Relaxed crystal structures

BeB2O4 (P-1), relaxed in r2SCAN:
{"group": "P-1", "cell": {"a": 6.699, "b": 5.109, "c": 6.739, "alpha": 90.07, "beta": 120.4, "gamma": 89.57}, "sites": [["Be", "2i", 0.1798, 0.1252, 0.7696], ["B", "2i", 0.1751, 0.6225, 0.7777], ["B", "2i", 0.2308, 0.1319, 0.3966], ["Be", "2i", 0.2237, 0.6221, 0.4038], ["B", "2i", 0.5917, 0.1185, 0.8089], ["B", "2i", 0.5851, 0.6345, 0.8181], ["O", "2i", 0.3455, 0.1203, 0.0465], ["O", "2i", 0.3331, 0.6274, 0.0443], ["O", "2i", 0.974, 0.1409, 0.2965], ["O", "2i", 0.9548, 0.6087, 0.2848], ["O", "2i", 0.7124, 0.1112, 0.6804], ["O", "2i", 0.6881, 0.6369, 0.6708], ["O", "2i", 0.3415, 0.1278, 0.6513], ["O", "2i", 0.3338, 0.6285, 0.6824]]}
